Relaxed structures from a DFT study of Mn on Ga's site in GaN (P63mc)

They can include metastable forms and reference structures, such as a clean host or a free molecule. Learned potentials proposed many of the starting structures, and made any amorphous part.

A periodic cell (Ga149MnN150, charge -1, net moment 5 μB), relaxed in DD-r2SCAN (18.4% exact exchange):
300
Lattice="15.8551 0 0 -7.9275 13.7309 0 0 0 15.4707" pbc="T T T"
Mn -0.001 1.831 -0.001
Ga 6.347 1.832 0.001
Ga 9.507 1.832 0.001
Ga 7.927 4.578 0
Ga -3.175 7.328 0.001
Ga 3.174 7.328 0.001
Ga 6.342 7.323 0
Ga 9.511 7.323 0
Ga -4.755 10.064 0.001
Ga 4.754 10.064 0.001
N 3.175 1.83 1.946
N 6.344 1.832 1.947
N 9.509 1.832 1.947
N 12.679 1.83 1.946
N -1.587 4.582 1.946
N 1.586 4.582 1.946
N 4.757 4.577 1.945
N 7.927 4.578 1.946
N 11.097 4.577 1.945
N -3.174 7.325 1.947
N -0.001 7.325 1.944
N 3.173 7.325 1.947
N 6.342 7.323 1.946
N 9.512 7.323 1.946
N -4.757 10.066 1.947
N -1.586 10.069 1.945
N 1.585 10.069 1.945
N 4.755 10.066 1.947
N 7.927 10.069 1.945
N -6.339 12.812 1.946
N -3.171 12.815 1.944
N -0.001 12.816 1.945
N 3.169 12.815 1.944
N 6.338 12.812 1.946
N -0.001 1.831 2.072
Ga 1.579 0.919 2.586
Ga 4.754 0.917 2.575
Ga 7.927 0.916 2.578
Ga 11.1 0.917 2.575
Ga 14.274 0.919 2.586
Ga -0.001 3.655 2.586
Ga 3.165 3.658 2.572
Ga 6.34 3.662 2.577
Ga 9.514 3.662 2.577
Ga 12.689 3.658 2.572
Ga -1.586 6.405 2.575
Ga 1.585 6.405 2.575
Ga 4.755 6.407 2.577
Ga 7.927 6.408 2.578
Ga 11.098 6.407 2.577
Ga -3.172 9.154 2.578
Ga -0.001 9.153 2.575
Ga 3.171 9.154 2.578
Ga 6.342 9.155 2.577
Ga 9.512 9.155 2.577
Ga -4.759 11.901 2.575
Ga -1.587 11.901 2.575
Ga 1.586 11.901 2.575
Ga 4.758 11.901 2.575
Ga 7.927 11.907 2.572
N 1.598 0.908 4.543
N 4.76 0.915 4.523
N 7.927 0.915 4.524
N 11.094 0.915 4.523
N 14.256 0.908 4.543
N -0.001 3.677 4.543
N 3.171 3.662 4.523
N 6.342 3.662 4.523
N 9.511 3.662 4.523
N 12.683 3.662 4.523
N -1.588 6.412 4.523
N 1.586 6.412 4.523
N 4.757 6.408 4.523
N 7.927 6.408 4.524
N 11.097 6.408 4.523
N -3.171 9.154 4.524
N -0.001 9.155 4.522
N 3.17 9.154 4.524
N 6.341 9.153 4.523
N 9.512 9.153 4.523
N -4.755 11.897 4.523
N -1.585 11.9 4.522
N 1.584 11.9 4.522
N 4.753 11.897 4.523
N 7.927 11.899 4.523
Ga -0.001 1.831 5.137
Ga 3.173 1.83 5.158
Ga 6.342 1.831 5.155
Ga 9.512 1.831 5.155
Ga 12.681 1.83 5.158
Ga -1.587 4.579 5.158
Ga 1.585 4.579 5.158
Ga 4.755 4.576 5.154
Ga 7.927 4.577 5.156
Ga 11.099 4.576 5.154
Ga -3.172 7.324 5.155
Ga -0.001 7.323 5.154
Ga 3.17 7.324 5.155
Ga 6.341 7.323 5.156
Ga 9.513 7.323 5.156
Ga -4.757 10.069 5.155
Ga -1.586 10.07 5.155
Ga 1.584 10.07 5.155
Ga 4.756 10.069 5.155
Ga 7.927 10.071 5.154
Ga -6.341 12.814 5.158
Ga -3.172 12.816 5.154
Ga -0.001 12.815 5.155
Ga 3.171 12.816 5.154
Ga 6.34 12.814 5.158
N -0.001 1.831 7.093
N 3.174 1.832 7.104
N 6.343 1.831 7.1
N 9.511 1.831 7.1
N 12.68 1.832 7.104
N -1.589 4.58 7.104
N 1.588 4.58 7.104
N 4.758 4.578 7.099
N 7.927 4.577 7.101
N 11.096 4.578 7.099
N -3.173 7.324 7.1
N -0.001 7.325 7.099
N 3.171 7.324 7.1
N 6.342 7.323 7.101
N 9.512 7.323 7.101
N -4.757 10.068 7.1
N -1.586 10.07 7.101
N 1.585 10.07 7.101
N 4.756 10.068 7.1
N 7.927 10.067 7.099
N -6.342 12.812 7.104
N -3.17 12.815 7.099
N -0.001 12.815 7.101
N 3.169 12.815 7.099
N 6.341 12.812 7.104
Ga 1.583 0.917 7.729
Ga 4.757 0.915 7.734
Ga 7.927 0.916 7.735
Ga 11.097 0.915 7.734
Ga 14.271 0.917 7.729
Ga -0.001 3.659 7.729
Ga 3.172 3.663 7.733
Ga 6.341 3.662 7.734
Ga 9.513 3.662 7.734
Ga 12.682 3.663 7.733
Ga -1.586 6.409 7.734
Ga 1.585 6.409 7.734
Ga 4.756 6.408 7.734
Ga 7.927 6.408 7.735
Ga 11.098 6.408 7.734
Ga -3.172 9.154 7.735
Ga -0.001 9.154 7.735
Ga 3.171 9.154 7.735
Ga 6.342 9.154 7.734
Ga 9.512 9.154 7.734
Ga -4.756 11.9 7.734
Ga -1.586 11.9 7.735
Ga 1.585 11.9 7.735
Ga 4.755 11.9 7.734
Ga 7.927 11.898 7.733
N 1.585 0.915 9.673
N 4.759 0.914 9.676
N 7.927 0.915 9.679
N 11.095 0.914 9.676
N 14.269 0.915 9.673
N -0.001 3.662 9.673
N 3.173 3.663 9.673
N 6.342 3.662 9.679
N 9.512 3.662 9.679
N 12.68 3.663 9.673
N -1.586 6.411 9.676
N 1.585 6.411 9.676
N 4.756 6.408 9.679
N 7.927 6.408 9.68
N 11.097 6.408 9.679
N -3.171 9.154 9.679
N -0.001 9.154 9.68
N 3.17 9.154 9.679
N 6.341 9.153 9.679
N 9.512 9.153 9.679
N -4.754 11.898 9.676
N -1.586 11.9 9.68
N 1.585 11.9 9.68
N 4.753 11.898 9.676
N 7.927 11.897 9.673
Ga -0.001 1.831 10.32
Ga 3.171 1.832 10.308
Ga 6.341 1.831 10.314
Ga 9.513 1.831 10.314
Ga 12.683 1.832 10.308
Ga -1.587 4.577 10.308
Ga 1.586 4.577 10.308
Ga 4.755 4.576 10.315
Ga 7.927 4.576 10.314
Ga 11.099 4.576 10.315
Ga -3.171 7.323 10.314
Ga -0.001 7.322 10.316
Ga 3.17 7.323 10.314
Ga 6.341 7.323 10.314
Ga 9.513 7.323 10.314
Ga -4.757 10.07 10.314
Ga -1.586 10.069 10.315
Ga 1.585 10.069 10.315
Ga 4.756 10.07 10.314
Ga 7.927 10.07 10.315
Ga -6.343 12.815 10.308
Ga -3.173 12.816 10.316
Ga -0.001 12.816 10.315
Ga 3.171 12.816 10.316
Ga 6.342 12.815 10.308
N 3.179 1.836 12.242
N 12.674 1.836 12.242
N -1.595 4.582 12.242
N 1.593 4.582 12.242
N -6.342 12.805 12.242
N 6.341 12.805 12.242
N -0.001 1.831 12.259
N 6.343 1.832 12.256
N 9.51 1.832 12.256
N 4.758 4.578 12.258
N 7.927 4.577 12.258
N 11.095 4.578 12.258
N -3.173 7.325 12.256
N -0.001 7.323 12.258
N 3.172 7.325 12.256
N 6.342 7.323 12.258
N 9.512 7.323 12.258
N -4.757 10.067 12.256
N -1.586 10.069 12.259
N 1.585 10.069 12.259
N 4.755 10.067 12.256
N 7.927 10.067 12.258
N -3.172 12.816 12.258
N -0.001 12.816 12.259
N 3.171 12.816 12.258
Ga 1.595 0.909 12.896
Ga 4.753 0.918 12.895
Ga 7.927 0.917 12.893
Ga 11.1 0.918 12.895
Ga 14.258 0.909 12.896
Ga -0.001 3.674 12.896
Ga 3.167 3.66 12.891
Ga 6.341 3.661 12.893
Ga 9.513 3.661 12.893
Ga 12.687 3.66 12.891
Ga -1.588 6.404 12.895
Ga 1.586 6.404 12.895
Ga 4.755 6.407 12.893
Ga 7.927 6.408 12.892
Ga 11.099 6.407 12.893
Ga -3.173 9.153 12.893
Ga -0.001 9.152 12.894
Ga 3.171 9.153 12.893
Ga 6.341 9.155 12.893
Ga 9.512 9.155 12.893
Ga -4.761 11.901 12.895
Ga -1.588 11.901 12.894
Ga 1.586 11.901 12.894
Ga 4.76 11.901 12.895
Ga 7.927 11.904 12.891
N 1.692 0.853 14.792
N 4.782 0.916 14.837
N 7.927 0.915 14.837
N 11.072 0.916 14.837
N 14.161 0.853 14.792
N 3.174 3.664 14.835
N 6.344 3.664 14.838
N 9.51 3.664 14.838
N 12.68 3.664 14.835
N -0.001 3.786 14.792
N -1.599 6.43 14.837
N 1.598 6.43 14.837
N 4.759 6.409 14.838
N 7.927 6.408 14.837
N 11.095 6.409 14.838
N -3.172 9.154 14.837
N -0.001 9.157 14.837
N 3.17 9.154 14.837
N 6.342 9.151 14.838
N 9.512 9.151 14.838
N -4.744 11.877 14.837
N -1.584 11.899 14.837
N 1.582 11.899 14.837
N 4.743 11.877 14.837
N 7.927 11.896 14.835
Ga 3.173 1.82 15.463
Ga 12.68 1.82 15.463
Ga -1.578 4.585 15.463
Ga 1.577 4.585 15.463
Ga 4.752 4.575 15.469
Ga 11.102 4.575 15.469
Ga -0.001 7.321 15.465
Ga -1.587 10.069 15.469
Ga 1.585 10.069 15.469
Ga 7.927 10.074 15.469
Ga -6.332 12.818 15.463
Ga -3.174 12.817 15.465
Ga -0.001 12.816 15.469
Ga 3.173 12.817 15.465
Ga 6.33 12.818 15.463

A periodic cell (Ga149MnN150, charge +1, net moment 3 μB), relaxed in r2SCAN:
300
Lattice="15.919 0 0 -7.9595 13.7863 0 0 0 15.5531" pbc="T T T"
Ga 3.194 1.839 0.011
Ga 6.369 1.837 0.001
Ga 9.554 1.841 0
Ga 12.73 1.869 0.009
Ga -1.629 4.63 0.011
Ga 1.597 4.605 0.011
Ga 4.772 4.594 0.001
Ga 7.953 4.594 0
Ga 11.128 4.604 0.002
Ga 6.363 7.348 0
Ga 9.545 7.35 0
Ga -3.193 7.361 0.001
Ga -0.005 7.361 0.002
Ga 3.184 7.355 0.001
Ga -4.773 10.098 0.001
Ga -1.59 10.111 0
Ga 1.593 10.114 0.001
Ga 4.779 10.111 0
Ga 7.958 10.093 0.002
Ga -6.357 12.818 0.011
Ga 6.391 12.848 0.009
Ga -3.179 12.859 0.002
Ga 0.004 12.867 0.001
Ga 3.189 12.87 0.004
N 0.012 1.845 1.849
N 3.187 1.837 1.953
N 6.368 1.837 1.952
N 9.554 1.839 1.952
N 12.738 1.844 1.951
N -1.602 4.606 1.955
N 1.592 4.599 1.953
N 4.771 4.593 1.952
N 7.956 4.594 1.953
N 11.139 4.597 1.953
N -3.188 7.354 1.954
N -0.002 7.355 1.954
N 3.183 7.354 1.952
N 6.364 7.351 1.953
N 9.548 7.351 1.953
N -4.777 10.106 1.954
N -1.592 10.11 1.953
N 1.593 10.112 1.953
N 4.777 10.112 1.952
N 7.958 10.106 1.953
N -6.364 12.853 1.955
N -3.183 12.865 1.954
N 0.002 12.868 1.953
N 3.188 12.87 1.954
N 6.374 12.867 1.951
Ga 1.614 0.898 2.576
Ga 4.784 0.914 2.596
Ga 7.961 0.918 2.593
Ga 11.139 0.919 2.595
Ga 14.312 0.91 2.577
Ga -0.007 3.707 2.576
Ga 3.186 3.678 2.598
Ga 6.366 3.676 2.594
Ga 9.547 3.677 2.594
Ga 12.726 3.685 2.6
Ga -1.596 6.448 2.599
Ga 1.591 6.445 2.596
Ga 4.774 6.433 2.594
Ga 7.956 6.432 2.593
Ga 11.139 6.436 2.595
Ga -3.183 9.192 2.595
Ga 0.001 9.195 2.594
Ga 3.184 9.193 2.593
Ga 6.366 9.187 2.594
Ga 9.551 9.187 2.595
Ga -4.766 11.938 2.599
Ga -1.588 11.947 2.594
Ga 1.593 11.949 2.594
Ga 4.773 11.945 2.595
Ga 7.962 11.937 2.6
N 1.584 0.921 4.523
N 4.774 0.918 4.546
N 7.96 0.92 4.545
N 11.147 0.92 4.545
N 14.336 0.925 4.522
N -0.002 3.669 4.523
N 3.181 3.675 4.545
N 6.365 3.675 4.546
N 9.55 3.676 4.546
N 12.733 3.678 4.546
N -1.592 6.435 4.548
N 1.59 6.433 4.546
N 4.773 6.432 4.546
N 7.957 6.433 4.546
N 11.142 6.434 4.547
N -3.184 9.191 4.547
N 0.001 9.192 4.546
N 3.184 9.192 4.545
N 6.366 9.19 4.546
N 9.551 9.19 4.547
N -4.775 11.948 4.548
N -1.591 11.949 4.546
N 1.594 11.95 4.546
N 7.959 11.946 4.546
N 4.778 11.951 4.545
Ga 0.001 1.839 5.185
Ga 3.184 1.838 5.181
Ga 6.368 1.838 5.186
Ga 9.551 1.839 5.186
Ga 12.736 1.84 5.181
Ga -1.594 4.597 5.182
Ga 1.591 4.596 5.181
Ga 4.776 4.596 5.187
Ga 7.957 4.595 5.186
Ga 11.139 4.597 5.187
Ga -3.186 7.354 5.187
Ga 0 7.356 5.188
Ga 3.184 7.354 5.186
Ga 6.366 7.351 5.186
Ga 9.549 7.352 5.186
Ga -4.776 10.108 5.187
Ga -1.591 10.111 5.186
Ga 1.592 10.111 5.186
Ga 4.776 10.11 5.186
Ga 7.959 10.106 5.187
Ga -6.368 12.865 5.182
Ga -3.182 12.866 5.188
Ga 0.001 12.868 5.186
Ga 3.184 12.868 5.186
Ga 6.37 12.867 5.181
N 0 1.839 7.134
N 3.18 1.837 7.134
N 6.366 1.837 7.139
N 9.552 1.838 7.139
N 12.739 1.838 7.134
N -1.591 4.594 7.134
N 1.589 4.594 7.134
N 4.772 4.594 7.14
N 7.957 4.594 7.138
N 11.143 4.595 7.139
N -3.185 7.352 7.139
N 0 7.353 7.139
N 3.182 7.352 7.139
N 6.365 7.352 7.138
N 9.55 7.352 7.138
N -4.777 10.11 7.139
N -1.592 10.11 7.138
N 1.592 10.111 7.138
N 4.776 10.112 7.139
N 7.958 10.111 7.139
N -6.368 12.869 7.134
N -3.184 12.867 7.139
N 0 12.868 7.138
N 3.185 12.868 7.139
N 6.369 12.871 7.134
Ga 1.593 0.918 7.776
Ga 4.775 0.919 7.776
Ga 7.959 0.919 7.777
Ga 11.144 0.92 7.776
Ga 14.327 0.92 7.777
Ga -0.001 3.678 7.776
Ga 3.181 3.675 7.776
Ga 6.366 3.676 7.777
Ga 9.549 3.676 7.777
Ga 12.735 3.677 7.774
Ga -1.593 6.435 7.775
Ga 1.591 6.434 7.776
Ga 4.774 6.433 7.777
Ga 7.958 6.433 7.777
Ga 11.141 6.434 7.777
Ga -3.184 9.191 7.777
Ga 0 9.192 7.777
Ga 3.183 9.192 7.777
Ga 6.366 9.19 7.777
Ga 9.551 9.19 7.777
Ga -4.775 11.947 7.775
Ga -1.591 11.948 7.777
Ga 1.592 11.949 7.776
Ga 4.776 11.949 7.776
Ga 7.959 11.948 7.774
N 1.591 0.917 9.732
N 4.773 0.92 9.732
N 7.959 0.919 9.731
N 11.146 0.921 9.732
N 14.329 0.921 9.735
N -0.002 3.677 9.732
N 3.178 3.674 9.734
N 6.364 3.675 9.731
N 9.549 3.676 9.73
N 12.735 3.676 9.732
N -1.593 6.433 9.73
N 1.59 6.431 9.732
N 4.773 6.432 9.731
N 7.957 6.433 9.73
N 11.142 6.434 9.729
N -3.184 9.191 9.729
N 0 9.191 9.73
N 3.184 9.191 9.731
N 6.366 9.19 9.73
N 9.55 9.19 9.729
N -4.777 11.948 9.73
N -1.592 11.949 9.73
N 1.593 11.949 9.73
N 7.959 11.949 9.732
N 4.779 11.95 9.732
Ga 0.003 1.84 10.36
Ga 3.183 1.836 10.37
Ga 6.367 1.838 10.368
Ga 9.551 1.839 10.368
Ga 12.735 1.84 10.367
Ga -1.595 4.599 10.366
Ga 1.59 4.597 10.37
Ga 4.774 4.595 10.368
Ga 7.957 4.595 10.367
Ga 11.139 4.597 10.366
Ga -3.187 7.354 10.366
Ga -0.001 7.355 10.367
Ga 3.183 7.353 10.368
Ga 6.366 7.351 10.367
Ga 9.549 7.351 10.367
Ga -4.777 10.108 10.366
Ga -1.592 10.11 10.367
Ga 1.592 10.111 10.368
Ga 4.776 10.109 10.368
Ga 7.959 10.106 10.366
Ga -6.367 12.863 10.366
Ga -3.183 12.866 10.367
Ga 0.001 12.867 10.368
Ga 3.184 12.868 10.367
Ga 6.369 12.867 10.367
N 0.008 1.843 12.327
N 3.177 1.833 12.335
N 6.366 1.836 12.323
N 9.554 1.838 12.323
N 12.743 1.84 12.333
N -1.596 4.598 12.327
N 1.583 4.593 12.335
N 4.769 4.592 12.324
N 7.955 4.594 12.322
N 11.14 4.596 12.321
N -3.187 7.353 12.32
N -0.002 7.354 12.322
N 3.181 7.353 12.323
N 6.363 7.35 12.322
N 9.547 7.351 12.321
N -4.778 10.107 12.32
N -1.592 10.11 12.321
N 1.593 10.112 12.322
N 4.777 10.113 12.323
N 7.958 10.107 12.321
N -6.368 12.863 12.327
N -3.184 12.865 12.322
N 0.002 12.867 12.322
N 3.187 12.869 12.323
N 6.373 12.874 12.333
Ga 14.338 0.925 12.935
Ga 1.592 0.907 12.951
Ga 4.778 0.914 12.959
Ga 7.96 0.918 12.958
Ga 11.143 0.919 12.958
Ga -0.011 3.683 12.951
Ga 3.181 3.675 12.962
Ga 6.364 3.675 12.959
Ga 9.547 3.677 12.959
Ga 12.727 3.684 12.959
Ga -1.596 6.443 12.959
Ga 1.588 6.439 12.959
Ga 4.772 6.432 12.959
Ga 7.956 6.432 12.96
Ga 11.139 6.436 12.959
Ga -3.184 9.191 12.958
Ga 0 9.194 12.959
Ga 3.183 9.193 12.958
Ga 6.366 9.187 12.959
Ga 9.551 9.187 12.959
Ga -4.77 11.941 12.959
Ga -1.589 11.947 12.959
Ga 1.593 11.949 12.959
Ga 4.775 11.949 12.958
Ga 7.962 11.938 12.959
N 1.562 0.881 14.948
N 4.768 0.914 14.915
N 7.963 0.919 14.913
N 11.164 0.924 14.915
N 14.393 0.957 14.943
N -0.048 3.67 14.948
N 3.168 3.668 14.917
N 6.36 3.673 14.914
N 9.546 3.676 14.913
N 12.727 3.688 14.913
N -1.599 6.449 14.912
N 1.583 6.43 14.915
N 4.768 6.429 14.914
N 7.954 6.431 14.913
N 11.14 6.436 14.913
N -3.182 9.193 14.912
N 0.003 9.195 14.913
N 3.185 9.194 14.913
N 6.364 9.187 14.913
N 9.551 9.187 14.913
N -4.766 11.935 14.912
N -1.587 11.95 14.913
N 7.965 11.935 14.913
N 1.6 11.953 14.914
N 4.79 11.964 14.915
Mn 0.021 1.851 15.523

A periodic cell (Ga149MnN150, net moment 4 μB), relaxed in r2SCAN:
300
Lattice="15.919 0 0 -7.9595 13.7863 0 0 0 15.5531" pbc="T T T"
Ga 3.177 1.826 0.013
Ga 6.366 1.836 0.002
Ga -1.619 4.621 0.01
Ga 1.577 4.597 0.013
Ga 4.764 4.589 0.003
Ga 7.952 4.593 0
Ga 11.133 4.596 -0.001
Ga 6.361 7.347 0
Ga 9.545 7.349 0
Ga -3.193 7.359 0.002
Ga -0.005 7.356 0.002
Ga 3.181 7.353 0.002
Ga -4.775 10.1 0.002
Ga -1.592 10.11 0.001
Ga 1.593 10.112 0
Ga 7.955 10.101 -0.001
Ga -6.36 12.831 0.01
Ga -3.184 12.862 0.002
Ga 0.002 12.867 0
N 12.751 1.843 1.939
N 3.19 12.871 1.948
N 6.379 12.879 1.939
N 3.199 1.838 1.962
N 6.374 1.838 1.955
N 9.559 1.839 1.952
N 0.057 1.871 1.965
N -1.593 4.606 1.961
N 1.599 4.609 1.962
N 4.776 4.596 1.956
N 7.959 4.595 1.954
N 11.143 4.596 1.953
N -3.186 7.355 1.956
N 0 7.357 1.956
N 3.187 7.359 1.955
N 6.366 7.353 1.954
N 9.549 7.352 1.954
N -4.775 10.107 1.956
N -1.591 10.111 1.954
N 1.595 10.114 1.953
N 4.78 10.116 1.952
N 7.96 10.11 1.953
N -6.36 12.861 1.962
N -3.18 12.866 1.956
N 0.004 12.868 1.953
Ga 1.615 0.916 2.602
Ga 4.786 0.917 2.597
Ga 7.967 0.92 2.592
Ga 11.156 0.923 2.584
Ga 14.351 0.933 2.57
Ga 0.008 3.698 2.602
Ga 3.185 3.678 2.598
Ga 6.368 3.676 2.594
Ga 9.552 3.677 2.591
Ga 12.738 3.68 2.59
Ga -1.593 6.442 2.598
Ga 1.595 6.444 2.597
Ga 4.775 6.434 2.594
Ga 7.958 6.433 2.593
Ga 11.142 6.434 2.593
Ga -3.183 9.192 2.595
Ga 0.002 9.195 2.593
Ga 3.188 9.197 2.592
Ga 6.368 9.191 2.591
Ga 9.551 9.19 2.593
Ga -4.769 11.943 2.598
Ga -1.587 11.949 2.593
Ga 7.963 11.949 2.59
Ga 1.598 11.952 2.59
Ga 4.785 11.957 2.584
N 4.781 0.919 4.55
N 7.964 0.92 4.545
N 11.15 0.923 4.539
N 14.339 0.926 4.529
N 6.368 3.677 4.547
N 9.552 3.678 4.544
N 12.737 3.679 4.544
N -1.591 6.439 4.55
N 1.594 6.439 4.55
N 4.776 6.434 4.547
N 7.959 6.434 4.546
N 11.144 6.435 4.546
N -3.182 9.192 4.548
N 0.002 9.194 4.547
N 3.187 9.195 4.545
N 6.369 9.191 4.544
N 9.552 9.191 4.546
N -1.588 11.949 4.547
N 7.963 11.949 4.544
N 1.596 11.951 4.543
N 4.782 11.953 4.539
N 1.602 0.917 4.555
N 0.003 3.686 4.555
N 3.185 3.677 4.551
N -4.771 11.947 4.55
Ga 0.009 1.844 5.181
Ga 3.191 1.839 5.191
Ga 6.372 1.839 5.187
Ga 9.556 1.839 5.181
Ga 12.743 1.841 5.177
Ga -1.592 4.6 5.187
Ga 1.596 4.601 5.191
Ga 4.776 4.596 5.188
Ga 7.96 4.596 5.185
Ga 11.143 4.596 5.183
Ga -3.184 7.355 5.187
Ga 0.002 7.356 5.188
Ga 3.186 7.357 5.187
Ga 6.367 7.353 5.185
Ga 9.551 7.353 5.185
Ga -4.775 10.109 5.187
Ga -1.59 10.111 5.186
Ga 1.594 10.113 5.184
Ga 4.779 10.114 5.181
Ga 7.96 10.11 5.183
Ga -6.364 12.865 5.187
Ga -3.18 12.867 5.188
Ga 0.004 12.868 5.184
Ga 3.189 12.87 5.178
Ga 6.373 12.873 5.177
N 0.002 1.84 7.136
N 3.186 1.839 7.143
N 6.368 1.838 7.14
N 9.552 1.838 7.134
N 12.738 1.839 7.131
N -1.592 4.598 7.139
N 1.593 4.597 7.143
N 4.774 4.595 7.142
N 7.958 4.595 7.138
N 11.142 4.596 7.136
N -3.185 7.353 7.139
N 0 7.354 7.141
N 3.183 7.354 7.14
N 6.366 7.352 7.138
N 9.55 7.352 7.138
N -4.776 10.109 7.139
N -1.592 10.11 7.139
N 1.592 10.111 7.137
N 4.776 10.111 7.134
N 7.959 10.109 7.136
N -6.366 12.866 7.139
N -3.183 12.867 7.141
N 0.001 12.868 7.137
N 3.185 12.868 7.132
N 6.369 12.87 7.131
Ga 1.592 0.919 7.777
Ga 4.776 0.919 7.781
Ga 7.96 0.919 7.776
Ga 11.144 0.919 7.77
Ga 14.33 0.921 7.773
Ga 0 3.678 7.777
Ga 3.183 3.676 7.783
Ga 6.366 3.676 7.779
Ga 9.55 3.676 7.775
Ga 12.734 3.678 7.772
Ga -1.593 6.435 7.778
Ga 1.592 6.435 7.781
Ga 4.774 6.433 7.779
Ga 7.958 6.433 7.777
Ga 11.142 6.434 7.776
Ga -3.184 9.191 7.778
Ga 0 9.192 7.778
Ga 3.184 9.192 7.776
Ga 6.367 9.191 7.775
Ga 9.55 9.19 7.776
Ga -4.775 11.947 7.778
Ga -1.591 11.948 7.778
Ga 1.593 11.949 7.775
Ga 4.776 11.949 7.77
Ga 7.96 11.947 7.772
N 1.589 0.916 9.731
N 4.772 0.918 9.735
N 7.957 0.919 9.73
N 11.14 0.918 9.723
N 14.326 0.919 9.727
N -0.004 3.676 9.731
N 3.178 3.673 9.738
N 6.363 3.675 9.733
N 9.548 3.676 9.728
N 12.731 3.679 9.724
N -1.594 6.434 9.731
N 1.589 6.431 9.735
N 4.772 6.431 9.733
N 7.956 6.432 9.73
N 11.14 6.434 9.729
N -3.185 9.191 9.731
N -0.001 9.191 9.731
N 3.182 9.189 9.73
N 6.365 9.188 9.728
N 9.55 9.189 9.729
N -4.777 11.946 9.731
N -1.593 11.948 9.731
N 1.591 11.948 9.728
N 4.773 11.946 9.723
N 7.959 11.944 9.724
Ga 0 1.838 10.369
Ga 3.178 1.834 10.377
Ga 6.365 1.837 10.371
Ga 9.549 1.838 10.366
Ga 12.73 1.84 10.358
Ga -1.596 4.596 10.367
Ga 1.585 4.593 10.376
Ga 4.77 4.593 10.373
Ga 7.955 4.594 10.369
Ga 11.139 4.596 10.366
Ga -3.187 7.352 10.369
Ga -0.003 7.353 10.371
Ga 3.181 7.351 10.371
Ga 6.364 7.35 10.369
Ga 9.548 7.351 10.368
Ga -4.778 10.108 10.369
Ga -1.593 10.11 10.37
Ga 1.591 10.11 10.369
Ga 4.774 10.109 10.366
Ga 7.957 10.107 10.366
Ga -6.37 12.864 10.367
Ga -3.186 12.865 10.371
Ga -0.001 12.867 10.369
Ga 3.183 12.867 10.364
Ga 6.366 12.862 10.358
N -0.004 1.837 12.324
N 3.172 1.83 12.334
N 6.361 1.835 12.325
N 9.546 1.837 12.32
N 12.724 1.844 12.306
N -1.602 4.598 12.319
N 1.579 4.59 12.334
N 4.765 4.589 12.327
N 7.952 4.593 12.322
N 11.135 4.596 12.319
N 3.178 7.349 12.324
N 6.361 7.348 12.322
N 9.546 7.35 12.322
N -3.189 7.353 12.321
N -0.004 7.352 12.325
N -4.779 10.106 12.321
N -1.594 10.109 12.323
N 1.59 10.11 12.322
N 4.772 10.106 12.32
N 7.956 10.103 12.319
N -6.371 12.858 12.32
N -3.187 12.864 12.325
N -0.002 12.866 12.322
N 3.183 12.867 12.318
N 6.366 12.855 12.306
Ga 14.311 0.91 12.929
Ga 1.58 0.903 12.972
Ga 4.77 0.915 12.966
Ga 7.956 0.918 12.961
Ga 11.14 0.92 12.956
Ga -0.02 3.675 12.972
Ga 3.172 3.67 12.969
Ga 6.36 3.673 12.963
Ga 9.545 3.675 12.959
Ga 12.727 3.678 12.956
Ga -1.598 6.436 12.963
Ga 1.585 6.431 12.966
Ga 4.769 6.429 12.963
Ga 7.954 6.431 12.961
Ga 11.138 6.433 12.961
Ga -3.186 9.19 12.961
Ga -0.002 9.191 12.962
Ga 3.181 9.189 12.961
Ga 6.363 9.186 12.959
Ga 9.548 9.187 12.961
Ga -4.778 11.942 12.963
Ga -1.593 11.947 12.962
Ga 1.591 11.948 12.959
Ga 4.774 11.946 12.956
Ga 7.957 11.941 12.956
N 1.602 0.861 14.934
N 4.773 0.915 14.919
N 7.958 0.919 14.914
N 11.143 0.922 14.909
N 14.313 0.911 14.857
N -0.045 3.716 14.933
N 3.165 3.666 14.923
N 6.358 3.674 14.916
N 9.543 3.676 14.913
N 12.724 3.685 14.909
N 1.587 6.435 14.918
N 4.769 6.428 14.916
N 7.954 6.43 14.914
N 11.138 6.435 14.914
N -1.604 6.452 14.915
N -3.184 9.192 14.914
N 0.001 9.194 14.915
N 3.183 9.191 14.914
N 6.363 9.184 14.913
N 9.549 9.186 14.914
N -4.766 11.93 14.915
N -1.59 11.948 14.915
N 4.778 11.946 14.909
N 7.961 11.935 14.91
N 1.595 11.95 14.913
Mn 0.01 1.844 15.546
Ga 12.744 1.844 15.534
Ga 3.188 12.87 15.548
Ga 6.377 12.873 15.534
Ga 9.551 1.839 15.551
Ga 4.776 10.11 15.551
